Relaxed point defects in Ac6O5I6 (Pmm2)

Each is one defect in a periodic cell, named by the atoms that it adds and removes. Nearby atoms may have rearranged, and its site needn't be the most stable one. Unless it was free, the lattice is the bulk crystal's, which may come from another functional.

One interstitial I atom (Ac18I19O15, charge +1), loosely relaxed in r2SCAN+rVV10:
52
Lattice="-4.3043 0 8.9392 -8.6086 0 -8.9392 -4.3043 -12.9485 0" pbc="T T T"
I -10.805 -4.428 -7.172
I -10.853 -8.742 -7.087
I -13.175 -11.107 -4.539
I -8.677 -10.894 -4.354
I -8.727 -6.521 -4.401
I -8.7 -2.275 -4.302
Ac -11.266 -8.907 -3.102
Ac -6.278 -8.709 -2.669
Ac -10.789 -4.38 -2.452
Ac -6.553 -4.444 -2.451
Ac -10.848 -0.118 -2.464
Ac -6.549 -0.13 -2.544
O -10.885 -10.935 -1.378
O -13.004 -8.719 -1.421
O -15.141 -10.863 -1.282
O -6.539 -10.861 -1.293
O -4.34 -8.722 -1.307
I -8.983 -8.387 -1.252
O -12.972 -4.453 -1.26
O -4.354 -4.423 -1.264
O -2.207 -2.247 -1.283
O -8.687 -0.082 -1.264
O -4.374 -0.132 -1.277
O -6.445 -6.529 -1.198
O -10.823 -2.259 -1.207
O -6.535 -2.252 -1.238
O -8.658 -4.388 -1.075
Ac -12.95 -10.852 -0.071
Ac -4.358 -2.288 -0.053
Ac -4.386 -10.89 -0.025
Ac -12.953 -6.591 -0.018
Ac -4.401 -6.557 0.039
Ac -12.993 -2.263 -0.021
Ac -8.673 -2.156 0.03
Ac -8.692 -11.158 0.079
Ac -8.536 -6.08 0.615
I -6.559 -8.773 1.836
I -2.221 -0.181 1.809
I -10.836 -0.052 1.807
I -10.872 -8.726 1.923
I -10.939 -4.255 1.937
I -6.548 -0.091 1.875
I -6.353 -4.142 2.011
I -8.668 -10.94 4.522
I -8.64 -6.487 4.492
I -4.473 -6.476 4.535
I -8.701 -2.246 4.613
I -4.303 -2.226 4.641
Ac -6.562 -8.78 6.356
Ac -6.521 -4.35 6.41
Ac -6.513 -0.088 6.413
O -4.391 -0.082 7.687

One interstitial I atom (Ac18I19O15, charge +3), loosely relaxed in r2SCAN+rVV10:
52
Lattice="-4.3043 0 8.9392 -8.6086 0 -8.9392 -4.3043 -12.9485 0" pbc="T T T"
I -10.72 -4.458 -7.188
I -10.849 -8.783 -7.077
I -13.327 -11.236 -4.651
I -8.626 -6.493 -4.468
I -12.965 -6.509 -4.354
I -8.65 -10.921 -4.338
I -8.688 -2.333 -4.334
Ac -11.31 -9.214 -3.32
Ac -6.548 -0.22 -2.588
Ac -6.445 -8.614 -2.509
Ac -10.865 -0.112 -2.453
Ac -6.521 -4.448 -2.42
Ac -10.681 -4.345 -2.414
O -10.901 -10.893 -1.551
O -12.983 -8.732 -1.531
O -15.158 -10.849 -1.284
O -6.656 -10.737 -1.284
O -4.382 -8.671 -1.288
O -4.316 -4.467 -1.256
O -2.162 -2.283 -1.299
O -8.672 -0.091 -1.284
O -4.399 -0.095 -1.305
I -9.646 -7.761 -1.222
O -12.841 -4.612 -1.25
O -10.788 -2.28 -1.218
O -6.521 -2.28 -1.236
O -6.501 -6.526 -1.024
O -8.609 -4.43 -0.971
Ac -8.803 -10.988 -0.093
Ac -12.963 -10.859 -0.116
Ac -4.322 -2.258 -0.074
Ac -4.416 -10.875 -0.037
Ac -12.978 -6.693 -0.014
Ac -12.969 -2.271 -0.012
Ac -4.309 -6.557 0.09
Ac -8.643 -2.135 0.067
Ac -8.14 -6.054 0.808
I -2.318 -0.123 1.703
I -6.578 -8.832 1.836
I -10.852 -4.401 1.82
I -10.845 -0.064 1.795
I -6.506 -0.031 1.81
I -10.948 -8.837 1.981
I -6.148 -4.014 2.156
I -8.643 -6.515 4.543
I -8.775 -10.876 4.622
I -8.668 -2.28 4.609
I -4.229 -2.253 4.722
Ac -6.621 -8.806 6.325
Ac -6.484 -4.37 6.408
Ac -6.519 -0.083 6.427
O -4.41 -0.075 7.71

One interstitial I atom (Ac18I19O15, charge -1), loosely relaxed in r2SCAN+rVV10:
52
Lattice="-4.3043 0 8.9392 -8.6086 0 -8.9392 -4.3043 -12.9485 0" pbc="T T T"
I -10.768 -8.65 -7.248
I -10.74 -4.401 -7.108
I -12.849 -10.905 -4.394
I -8.572 -2.18 -4.363
I -8.604 -10.8 -4.335
I -12.905 -6.426 -4.259
I -8.578 -6.448 -4.231
Ac -10.754 -8.688 -2.557
Ac -6.433 -8.703 -2.611
Ac -10.728 -4.268 -2.464
Ac -10.733 -0.156 -2.472
Ac -6.497 -4.153 -2.389
Ac -6.438 -0.008 -2.398
O -13 -8.653 -1.515
O -15.059 -10.849 -1.432
O -10.751 -10.787 -1.274
O -6.48 -10.799 -1.264
O -8.596 -8.614 -1.251
O -12.909 -4.252 -1.274
O -8.606 -0.064 -1.23
O -8.638 -12.929 -1.12
O -8.617 -4.327 -1.15
O -4.305 -4.144 -1.136
O -10.732 -2.212 -1.136
O -6.473 -2.107 -1.088
O -2.158 -2.13 -1.08
Ac -4.17 -6.428 -0.269
Ac -12.992 -10.772 -0.162
Ac -4.233 -10.803 -0.18
Ac -13.074 -6.481 -0.239
Ac -8.609 -10.704 0.045
Ac -8.589 -6.529 0.075
Ac -12.894 -2.181 0.115
Ac -8.618 -2.169 0.137
Ac -4.318 -2.128 0.182
I -11.259 -8.56 1.41
I -5.931 -8.56 1.416
I -15.053 -12.893 1.814
I -6.41 -12.863 1.838
I -10.817 -12.846 1.843
I -10.778 -4.409 1.843
I -6.458 -4.382 1.861
I -8.604 -8.612 3.245
I -4.253 -2.278 4.526
I -8.636 -2.031 4.601
I -8.65 -11.453 4.781
I -8.646 -5.937 5.046
Ac -6.491 -8.742 6.111
Ac -6.441 -4.087 6.435
Ac -6.508 -0.052 6.59
O -8.545 -8.664 7.386
O -4.278 -0.119 7.769

One interstitial I atom (Ac18I19O15, charge -3), loosely relaxed in r2SCAN+rVV10:
52
Lattice="-4.3043 0 8.9392 -8.6086 0 -8.9392 -4.3043 -12.9485 0" pbc="T T T"
I -11.101 -8.571 -7.486
I -10.711 -4.377 -7.083
I -8.539 -2.092 -4.367
I -12.811 -10.885 -4.323
I -12.852 -6.417 -4.31
I -8.694 -11.121 -4.125
I -8.617 -6.214 -4.107
Ac -6.423 -8.735 -2.851
Ac -10.71 -8.585 -2.473
Ac -10.724 -4.209 -2.476
Ac -6.466 -4.169 -2.432
Ac -10.686 -0.11 -2.431
Ac -6.431 -0.028 -2.334
O -8.435 -8.638 -1.46
O -15.005 -10.826 -1.385
O -6.429 -10.822 -1.388
O -12.987 -8.63 -1.416
O -10.733 -10.806 -1.202
O -12.848 -4.253 -1.226
O -8.593 -4.216 -1.179
O -4.267 -4.176 -1.214
O -8.584 -0.051 -1.162
O -10.712 -2.163 -1.079
O -2.106 -2.164 -1.093
O -6.436 -2.136 -1.069
O -4.266 -0.057 -1.128
Ac -4.282 -6.477 -0.351
Ac -4.262 -10.776 -0.251
Ac -12.911 -10.698 -0.071
Ac -8.538 -10.677 -0.077
Ac -12.84 -6.557 -0.052
Ac -8.558 -6.542 -0.103
Ac -12.864 -2.185 0.122
Ac -8.585 -2.172 0.162
Ac -4.265 -2.161 0.15
I -5.973 -8.613 1.481
I -15.044 -12.849 1.815
I -6.383 -12.842 1.814
I -10.733 -12.847 1.859
I -10.726 -4.427 1.867
I -6.426 -4.4 1.864
I -12.3 -8.706 2.457
I -9.046 -8.553 2.548
I -4.271 -2.182 4.543
I -8.586 -2.14 4.603
I -8.517 -11.201 4.725
I -8.53 -6.127 4.916
Ac -6.414 -8.708 6.189
Ac -6.364 -4.203 6.484
Ac -6.45 -0.1 6.523
O -8.586 -8.676 7.306
O -4.256 -0.122 7.717

One interstitial I atom (Ac18I19O15, charge +2, atomic moments summing to 0.3 μB), loosely relaxed in r2SCAN+rVV10:
52
Lattice="-4.3043 0 8.9392 -8.6086 0 -8.9392 -4.3043 -12.9485 0" pbc="T T T"
I -10.77 -4.439 -7.177
I -10.835 -8.755 -7.083
I -13.232 -11.154 -4.594
I -8.659 -10.912 -4.37
I -8.722 -6.51 -4.405
I -8.703 -2.302 -4.303
Ac -11.279 -9.053 -3.216
Ac -6.326 -8.684 -2.599
Ac -6.55 -0.179 -2.565
Ac -10.856 -0.11 -2.461
Ac -6.549 -4.458 -2.417
Ac -10.767 -4.354 -2.435
O -10.898 -10.924 -1.484
O -12.963 -8.714 -1.491
O -15.136 -10.848 -1.286
O -6.581 -10.814 -1.284
O -4.343 -8.697 -1.291
O -12.946 -4.476 -1.262
O -4.339 -4.441 -1.256
O -2.198 -2.253 -1.293
O -8.683 -0.086 -1.271
O -4.383 -0.129 -1.294
I -9.141 -8.252 -1.247
O -10.815 -2.259 -1.213
O -6.539 -2.275 -1.228
O -6.475 -6.514 -1.08
O -8.667 -4.423 -1.014
Ac -12.94 -10.85 -0.101
Ac -12.96 -6.61 -0.058
Ac -4.345 -2.28 -0.054
Ac -8.716 -11.118 0.019
Ac -4.388 -10.881 -0.024
Ac -12.994 -2.256 -0.015
Ac -8.671 -2.142 0.05
Ac -4.358 -6.553 0.071
Ac -8.408 -6.065 0.707
I -2.257 -0.16 1.772
I -6.535 -0.069 1.849
I -10.833 -0.049 1.8
I -6.551 -8.77 1.851
I -10.9 -8.718 1.936
I -10.926 -4.285 1.917
I -6.284 -4.133 2.064
I -8.65 -6.497 4.517
I -8.711 -10.908 4.555
I -4.43 -6.492 4.563
I -8.698 -2.269 4.608
I -4.284 -2.233 4.66
Ac -6.582 -8.788 6.336
Ac -6.516 -4.347 6.4
Ac -6.514 -0.085 6.412
O -4.399 -0.069 7.695

One interstitial I atom (Ac18I19O15, charge -2, atomic moments summing to 0.3 μB), relaxed in r2SCAN+rVV10:
52
Lattice="-4.3043 0 8.9392 -8.6086 0 -8.9392 -4.3043 -12.9485 0" pbc="T T T"
I -11.089 -8.585 -7.491
I -10.721 -4.398 -7.114
I -8.549 -2.097 -4.37
I -12.817 -10.872 -4.331
I -12.858 -6.437 -4.281
I -8.681 -11.084 -4.136
I -8.607 -6.25 -4.063
Ac -6.417 -8.74 -2.806
Ac -10.721 -8.64 -2.493
Ac -10.735 -4.2 -2.46
Ac -6.452 -4.136 -2.448
Ac -10.688 -0.101 -2.447
Ac -6.434 -0.023 -2.331
O -15.007 -10.826 -1.396
O -6.43 -10.822 -1.39
O -12.959 -8.635 -1.393
O -8.463 -8.642 -1.422
O -10.729 -10.785 -1.181
O -12.861 -4.257 -1.212
O -8.581 -4.217 -1.189
O -4.265 -4.174 -1.215
O -8.589 -0.049 -1.17
O -10.715 -2.158 -1.1
O -2.107 -2.155 -1.108
O -6.433 -2.128 -1.073
O -4.264 -0.049 -1.135
Ac -4.279 -6.467 -0.313
Ac -4.26 -10.794 -0.24
Ac -12.93 -10.728 -0.067
Ac -8.519 -10.701 -0.063
Ac -12.856 -6.543 -0.076
Ac -8.566 -6.525 -0.129
Ac -12.865 -2.173 0.116
Ac -4.263 -2.155 0.146
Ac -8.587 -2.169 0.154
I -5.961 -8.64 1.51
I -15.053 -12.87 1.815
I -6.373 -12.866 1.819
I -6.422 -4.409 1.845
I -10.733 -12.844 1.863
I -10.727 -4.428 1.854
I -12.272 -8.688 2.43
I -9.045 -8.505 2.513
I -4.258 -2.181 4.538
I -8.597 -2.127 4.59
I -8.523 -11.166 4.715
I -8.544 -6.169 4.952
Ac -6.412 -8.715 6.215
Ac -6.367 -4.182 6.48
Ac -6.447 -0.095 6.507
O -8.586 -8.67 7.332
O -4.256 -0.119 7.697

Ac in place of one O atom (Ac19I18O14, charge +1, atomic moments summing to 0.9 μB), loosely relaxed in r2SCAN+rVV10:
51
Lattice="-4.3043 0 8.9392 -8.6086 0 -8.9392 -4.3043 -12.9485 0" pbc="T T T"
I -10.863 -4.232 -7.002
I -10.983 -8.78 -6.82
I -12.895 -11.003 -4.412
I -8.604 -10.927 -4.374
I -8.665 -6.45 -4.343
I -8.655 -2.145 -4.31
I -13.026 -6.593 -4.075
Ac -10.761 -8.782 -2.637
Ac -6.511 -8.714 -2.635
Ac -6.446 -4.258 -2.564
Ac -10.793 -4.271 -2.461
Ac -6.416 -0.059 -2.523
Ac -10.743 -0.014 -2.493
O -4.325 -8.626 -1.476
O -15.05 -10.591 -1.421
O -10.748 -10.834 -1.291
O -6.471 -10.764 -1.289
O -8.637 -8.613 -1.321
O -8.596 -4.375 -1.264
O -4.3 -4.376 -1.257
O -6.44 -2.196 -1.274
O -8.59 -0.025 -1.266
O -2.123 -2.176 -1.152
O -10.735 -2.147 -1.224
O -4.313 -0.023 -1.221
O -12.828 -4.233 -1.064
Ac -14.127 -8.009 -0.806
Ac -4.268 -10.705 -0.116
Ac -4.324 -6.513 -0.073
Ac -12.808 -10.952 0.02
Ac -8.604 -10.793 -0.036
Ac -8.601 -6.498 -0.01
Ac -8.576 -2.195 -0.029
Ac -4.305 -2.199 0.018
Ac -12.884 -2.053 0.075
Ac -12.461 -5.942 0.689
I -15.032 -12.892 1.784
I -6.458 -12.902 1.787
I -6.426 -4.385 1.814
I -6.457 -0.105 1.778
I -10.733 -8.702 1.915
I -6.497 -8.677 1.873
I -10.541 -3.92 2.181
I -8.867 -11.139 4.4
I -8.711 -6.381 4.535
I -4.314 -2.203 4.657
I -8.474 -2.143 4.699
Ac -6.806 -8.953 5.461
Ac -6.469 -0.053 6.521
Ac -6.379 -4.321 6.567
O -8.566 -12.904 7.688

Ac in place of one O atom (Ac19I18O14, charge +3), loosely relaxed in r2SCAN+rVV10:
51
Lattice="-4.3043 0 8.9392 -8.6086 0 -8.9392 -4.3043 -12.9485 0" pbc="T T T"
I -10.752 -4.458 -7.204
I -10.779 -8.766 -6.021
I -8.606 -2.067 -4.453
I -12.984 -10.972 -4.301
I -8.461 -10.95 -4.314
I -8.516 -6.427 -4.212
I -12.919 -6.425 -4.149
Ac -6.467 -4.159 -2.667
Ac -10.692 -4.149 -2.675
Ac -10.651 -8.742 -2.637
Ac -6.451 -8.749 -2.599
Ac -6.391 -0.048 -2.55
Ac -15.061 -12.947 -2.466
O -10.739 -10.808 -1.303
O -6.428 -10.795 -1.25
O -8.567 -8.622 -1.326
O -4.201 -8.567 -1.278
O -8.584 -4.299 -1.331
O -4.338 -4.307 -1.331
O -12.834 -4.248 -1.312
O -6.438 -2.155 -1.29
O -10.731 -2.137 -1.279
O -8.57 -0.035 -1.271
O -15.036 -10.619 -1.216
O -2.131 -2.185 -1.237
O -4.285 -0.018 -1.242
Ac -8.595 -6.426 -0.101
Ac -4.644 -6.316 -0.115
Ac -12.512 -6.202 -0.088
Ac -12.749 -11.035 0.022
Ac -4.426 -10.939 0.04
Ac -8.598 -10.802 -0.025
Ac -14.983 -8.42 -0.037
Ac -12.882 -2.162 0.02
Ac -8.582 -2.202 -0.016
Ac -4.301 -2.169 0.002
I -10.824 -8.623 1.741
I -15.041 -12.924 1.809
I -6.405 -0.051 1.827
I -2.174 -0.033 1.827
I -6.445 -8.618 1.886
I -10.682 -4.255 1.914
I -6.481 -4.304 1.876
I -8.684 -10.908 4.489
I -8.543 -2.145 4.546
I -8.671 -6.443 4.621
I -4.297 -2.125 4.556
Ac -6.568 -8.75 5.783
Ac -6.447 -4.238 6.41
Ac -6.459 -0.064 6.443
O -8.6 -12.944 7.709

Ac in place of one O atom (Ac19I18O14, charge -1), loosely relaxed in r2SCAN+rVV10:
51
Lattice="-4.3043 0 8.9392 -8.6086 0 -8.9392 -4.3043 -12.9485 0" pbc="T T T"
I -10.795 -4.219 -7.012
I -11.04 -8.819 -6.798
I -12.89 -11.007 -4.383
I -8.622 -10.932 -4.35
I -8.656 -6.449 -4.335
I -8.613 -2.119 -4.317
I -13.06 -6.592 -4.108
Ac -10.81 -8.706 -2.565
Ac -6.522 -8.707 -2.634
Ac -10.76 -4.264 -2.467
Ac -6.432 -4.257 -2.549
Ac -10.741 -0.014 -2.484
Ac -6.423 -0.031 -2.482
O -15.125 -10.675 -1.499
O -4.369 -8.689 -1.536
O -10.736 -10.817 -1.265
O -6.487 -10.783 -1.285
O -8.628 -8.611 -1.291
O -8.552 -4.331 -1.262
O -6.427 -2.179 -1.254
O -12.887 -12.941 -1.249
O -4.308 -4.357 -1.241
O -12.812 -4.15 -1.165
O -10.704 -2.137 -1.206
O -4.313 -0.025 -1.197
O -2.134 -2.18 -1.133
Ac -14.238 -7.999 -0.788
Ac -4.26 -10.706 -0.143
Ac -4.276 -6.516 -0.089
Ac -12.814 -10.843 0.023
Ac -8.606 -10.779 -0.026
Ac -8.575 -6.476 -0.014
Ac -8.568 -2.168 -0.016
Ac -4.291 -2.209 0.037
Ac -12.87 -2.097 0.083
Ac -12.436 -6.066 0.522
I -15.03 -12.878 1.767
I -6.451 -12.899 1.797
I -6.412 -4.354 1.833
I -6.465 -0.085 1.772
I -6.503 -8.696 1.876
I -10.682 -8.733 1.974
I -10.549 -3.959 2.134
I -8.884 -11.194 4.408
I -8.72 -6.369 4.517
I -4.318 -2.2 4.643
I -8.499 -2.136 4.693
Ac -6.82 -8.955 5.439
Ac -6.47 -0.073 6.543
Ac -6.347 -4.379 6.61
O -8.579 -12.938 7.697

Ac in place of one O atom (Ac19I18O14, charge -3), loosely relaxed in r2SCAN+rVV10:
51
Lattice="-4.3043 0 8.9392 -8.6086 0 -8.9392 -4.3043 -12.9485 0" pbc="T T T"
I -10.863 -8.586 -7.018
I -10.809 -4.302 -7.039
I -14.043 -10.842 -5.058
Ac -11.095 -10.637 -4.34
I -8.628 -6.453 -4.299
I -12.926 -6.425 -4.256
I -8.618 -2.101 -4.291
Ac -6.51 -8.702 -2.52
Ac -10.754 -4.28 -2.478
Ac -6.495 -4.271 -2.538
Ac -14.951 -12.901 -2.425
Ac -6.485 -0.065 -2.258
Ac -10.81 -8.32 -2.231
O -4.298 -4.361 -1.317
O -2.127 -2.235 -1.255
O -15.101 -10.792 -1.176
O -6.445 -10.807 -1.223
O -4.308 -8.634 -1.25
O -12.923 -4.323 -1.234
O -8.613 -4.306 -1.238
O -10.754 -2.198 -1.179
O -4.233 -0.041 -1.176
O -8.474 -8.599 -1.116
O -6.473 -2.26 -1.142
O -13.092 -8.491 -0.968
O -8.677 -0.127 -0.972
Ac -4.304 -6.482 -0.075
Ac -12.897 -10.769 -0.003
Ac -8.556 -10.773 0.039
Ac -4.322 -10.762 0.015
Ac -8.621 -6.438 0.039
Ac -12.9 -2.181 -0.015
Ac -4.292 -2.244 -0.029
Ac -12.992 -6.419 0.142
Ac -8.626 -2.223 0.11
I -6.481 -8.387 1.701
I -2.244 -0.243 1.673
I -6.358 -0.104 1.773
I -15.132 -12.918 1.909
I -10.722 -8.603 1.853
I -10.789 -4.29 1.934
I -6.419 -4.321 1.901
I -12.29 -10.984 4.327
I -8.616 -2.135 4.633
I -8.742 -10.83 4.727
I -8.607 -6.505 4.684
I -4.255 -2.104 4.65
Ac -6.338 -8.752 6.421
Ac -6.431 -4.283 6.373
Ac -6.435 -0.032 6.528
O -4.269 -0.009 7.767

Ac in place of one O atom (Ac19I18O14, charge +2, atomic moments summing to 0.4 μB), relaxed in r2SCAN+rVV10:
51
Lattice="-4.3043 0 8.9392 -8.6086 0 -8.9392 -4.3043 -12.9485 0" pbc="T T T"
I -10.755 -4.649 -7.326
I -10.675 -8.903 -6.034
I -8.617 -2.031 -4.465
I -8.433 -11.029 -4.307
I -13.006 -10.943 -4.271
I -12.891 -6.452 -4.16
I -8.538 -6.423 -4.239
Ac -10.655 -8.784 -2.677
Ac -10.691 -4.119 -2.709
Ac -6.479 -4.142 -2.707
Ac -6.459 -8.774 -2.648
Ac -6.412 -0.029 -2.516
Ac -15.066 -12.914 -2.426
O -8.564 -8.64 -1.352
O -8.587 -4.277 -1.359
O -10.754 -10.801 -1.28
O -6.432 -10.803 -1.26
O -4.278 -8.582 -1.34
O -4.385 -4.297 -1.345
O -12.804 -4.241 -1.327
O -10.73 -2.131 -1.275
O -6.452 -2.146 -1.296
O -15.042 -10.572 -1.178
O -2.13 -2.21 -1.198
O -8.588 -0.002 -1.242
O -4.293 -0.031 -1.227
Ac -4.766 -6.352 -0.17
Ac -8.609 -6.43 -0.147
Ac -12.339 -6.244 -0.147
Ac -8.592 -10.801 -0.027
Ac -4.386 -10.843 0.037
Ac -14.995 -8.179 0.001
Ac -12.874 -2.176 0.031
Ac -8.583 -2.187 -0.019
Ac -4.317 -2.191 0.005
Ac -12.8 -10.959 0.064
I -15.05 -12.934 1.812
I -10.755 -8.638 1.805
I -6.405 -0.045 1.813
I -2.16 -0.033 1.805
I -6.471 -8.627 1.882
I -6.506 -4.3 1.881
I -10.664 -4.213 1.954
I -8.652 -10.932 4.486
I -8.661 -6.419 4.603
I -8.523 -2.142 4.571
I -4.306 -2.125 4.552
Ac -6.614 -8.733 5.889
Ac -6.442 -4.298 6.472
Ac -6.439 -0.081 6.494
O -8.584 -12.941 7.743

Ac in place of one O atom (Ac19I18O14, charge -2, atomic moments summing to 0.4 μB), loosely relaxed in r2SCAN+rVV10:
51
Lattice="-4.3043 0 8.9392 -8.6086 0 -8.9392 -4.3043 -12.9485 0" pbc="T T T"
I -10.874 -8.575 -7.035
I -10.812 -4.306 -7.039
I -13.988 -10.848 -5.008
Ac -10.983 -10.687 -4.425
I -8.639 -2.12 -4.285
I -12.917 -6.467 -4.225
I -8.634 -6.474 -4.247
Ac -6.496 -8.698 -2.499
Ac -10.775 -4.274 -2.472
Ac -6.486 -4.253 -2.549
Ac -14.998 -12.913 -2.405
Ac -10.81 -8.442 -2.216
Ac -6.495 -0.045 -2.247
O -4.305 -4.357 -1.316
O -2.134 -2.225 -1.27
O -15.092 -10.8 -1.155
O -6.457 -10.8 -1.225
O -4.303 -8.636 -1.233
O -12.929 -4.333 -1.232
O -8.621 -4.322 -1.243
O -10.77 -2.194 -1.186
O -4.245 -0.049 -1.176
O -8.496 -8.554 -1.122
O -6.487 -2.251 -1.148
O -13.067 -8.505 -0.97
O -8.688 -0.092 -1.004
Ac -4.313 -6.47 -0.064
Ac -8.564 -10.772 0.037
Ac -4.34 -10.773 0.028
Ac -12.928 -2.182 -0.01
Ac -4.293 -2.238 -0.028
Ac -12.927 -10.765 0.069
Ac -12.975 -6.414 0.139
Ac -8.589 -6.418 0.056
Ac -8.632 -2.216 0.095
I -6.486 -8.412 1.723
I -2.253 -0.229 1.689
I -10.691 -8.538 1.802
I -6.358 -0.126 1.758
I -10.787 -4.282 1.933
I -6.421 -4.319 1.903
I -10.834 -0.012 1.891
I -12.184 -10.887 4.195
I -8.622 -2.115 4.626
I -8.704 -10.828 4.731
I -8.606 -6.508 4.705
I -4.27 -2.119 4.651
Ac -6.444 -4.279 6.368
Ac -6.363 -8.756 6.45
Ac -6.463 -0.016 6.507
O -4.294 -0.007 7.756

Ac in place of one I atom (Ac19I17O15, charge +2), loosely relaxed in r2SCAN+rVV10:
51
Lattice="-4.3043 0 8.9392 -8.6086 0 -8.9392 -4.3043 -12.9485 0" pbc="T T T"
I -10.788 -8.63 -7.068
I -10.758 -4.3 -7.1
Ac -12.822 -10.765 -5.522
I -8.714 -10.83 -4.382
I -8.591 -1.993 -4.358
I -12.884 -6.571 -4.293
I -8.64 -6.449 -4.278
Ac -6.497 -8.675 -2.603
Ac -6.459 -4.255 -2.553
Ac -10.748 -4.235 -2.559
Ac -10.769 -8.68 -2.465
Ac -10.737 -0.006 -2.438
Ac -6.447 0.001 -2.375
O -15.042 -10.773 -1.251
O -6.511 -10.789 -1.336
O -4.341 -8.575 -1.317
O -12.917 -4.366 -1.307
O -4.288 -4.351 -1.292
O -8.618 -4.347 -1.281
O -2.164 -2.178 -1.267
O -10.738 -10.774 -1.181
O -12.911 -8.567 -1.207
O -8.582 -8.598 -1.225
O -10.751 -2.18 -1.234
O -6.451 -2.198 -1.219
O -8.612 -0.021 -1.16
O -4.282 -0.018 -1.19
Ac -4.336 -10.768 -0.239
Ac -12.925 -2.198 -0.051
Ac -12.895 -10.777 -0.003
Ac -8.602 -10.777 0.003
Ac -8.624 -6.467 0.014
Ac -4.321 -6.476 -0.038
Ac -12.872 -6.44 0.025
Ac -8.592 -2.212 0.025
Ac -4.308 -2.208 0.008
I -15.1 -12.934 1.839
I -6.442 -4.377 1.836
I -10.777 -4.287 1.846
I -6.44 -0.008 1.842
I -6.401 -12.902 1.883
I -6.402 -8.668 1.924
I -10.757 -8.621 1.864
I -8.598 -10.836 4.603
I -4.284 -2.161 4.572
I -8.637 -2.13 4.572
I -8.605 -6.466 4.667
Ac -6.406 -8.679 6.399
Ac -6.469 -4.234 6.351
Ac -6.496 -0.032 6.403
O -4.329 -0.038 7.653

Ac in place of one I atom (Ac19I17O15, charge +4), loosely relaxed in r2SCAN+rVV10:
51
Lattice="-4.3043 0 8.9392 -8.6086 0 -8.9392 -4.3043 -12.9485 0" pbc="T T T"
I -10.799 -8.566 -7.087
I -10.791 -4.385 -7.092
I -8.648 -10.794 -4.372
I -12.889 -10.673 -4.382
I -8.647 -2.137 -4.369
I -8.763 -6.474 -4.23
Ac -6.496 -8.822 -2.626
Ac -6.498 -4.13 -2.622
Ac -10.766 -12.934 -2.491
Ac -10.752 -8.755 -2.455
Ac -10.747 -0.013 -2.47
Ac -10.751 -4.198 -2.45
O -6.471 -10.796 -1.258
O -4.327 -8.667 -1.329
O -4.331 -4.293 -1.326
O -6.473 -2.158 -1.253
O -12.906 -12.944 -1.22
O -15.052 -10.804 -1.212
O -10.754 -10.798 -1.204
O -12.923 -8.624 -1.191
O -8.574 -8.588 -1.23
O -8.575 -4.364 -1.225
O -12.923 -4.33 -1.194
O -10.749 -2.151 -1.201
O -2.145 -2.154 -1.213
O -4.31 0 -1.24
Ac -4.328 -6.479 -0.338
Ac -8.609 -10.824 0.038
Ac -4.319 -10.836 -0.005
Ac -12.9 -6.478 -0.023
Ac -8.61 -6.478 0.009
Ac -8.606 -2.128 0.048
Ac -4.322 -2.121 0
Ac -12.893 -10.832 0.073
Ac -12.895 -2.123 0.066
I -15.068 -12.924 1.869
I -6.456 -12.939 1.857
I -10.744 -8.584 1.863
I -6.42 -8.555 1.912
I -10.748 -4.374 1.859
I -6.419 -4.408 1.907
I -6.439 -0.036 1.872
Ac -4.246 -6.475 3.354
I -8.58 -10.838 4.566
I -4.274 -2.291 4.554
I -8.588 -2.146 4.559
I -8.503 -6.481 4.782
Ac -6.426 -8.811 6.425
Ac -6.431 -4.149 6.426
Ac -6.46 -0.012 6.444
O -4.301 -0.017 7.694

Ac in place of one I atom (Ac19I17O15, charge -2, atomic moments summing to 1.4 μB), loosely relaxed in r2SCAN+rVV10:
51
Lattice="-4.3043 0 8.9392 -8.6086 0 -8.9392 -4.3043 -12.9485 0" pbc="T T T"
I -10.8 -8.63 -7.1
I -10.779 -4.289 -7.123
Ac -13.166 -10.655 -5.157
I -8.59 -10.827 -4.376
I -8.634 -6.494 -4.291
I -12.917 -6.423 -4.278
I -8.62 -2.178 -4.34
Ac -6.452 -8.694 -2.588
Ac -10.769 -4.259 -2.552
Ac -6.468 -4.257 -2.575
Ac -10.82 -12.889 -2.489
Ac -10.845 -8.721 -2.525
Ac -14.998 -12.921 -2.426
O -6.481 -10.806 -1.327
O -8.55 -8.65 -1.294
O -4.369 -8.595 -1.294
O -12.913 -4.315 -1.275
O -8.601 -4.347 -1.295
O -4.303 -4.327 -1.32
O -6.465 -2.202 -1.258
O -2.154 -2.172 -1.282
O -4.275 -0.005 -1.271
O -10.715 -10.803 -1.156
O -10.74 -2.215 -1.208
O -15.07 -10.797 -1.134
O -12.878 -8.552 -1.129
O -8.582 -0.053 -1.133
Ac -4.33 -10.778 -0.077
Ac -8.645 -6.505 -0.091
Ac -4.289 -6.477 -0.068
Ac -4.313 -2.165 -0.078
Ac -12.897 -10.78 -0.014
Ac -8.583 -10.785 -0.039
Ac -12.883 -6.441 0.043
Ac -12.912 -2.162 -0.043
Ac -8.592 -2.206 0.002
I -6.476 -8.551 1.756
I -6.434 -4.334 1.807
I -10.793 -0.018 1.832
I -6.421 -0.026 1.837
I -2.161 -0.038 1.772
I -10.719 -8.64 1.879
I -10.749 -4.313 1.86
I -8.478 -10.819 4.596
I -8.619 -2.13 4.565
I -4.264 -2.113 4.587
I -8.57 -6.474 4.661
Ac -6.431 -4.267 6.379
Ac -6.451 -0.005 6.415
Ac -6.372 -8.675 6.478
O -4.343 -0.037 7.673
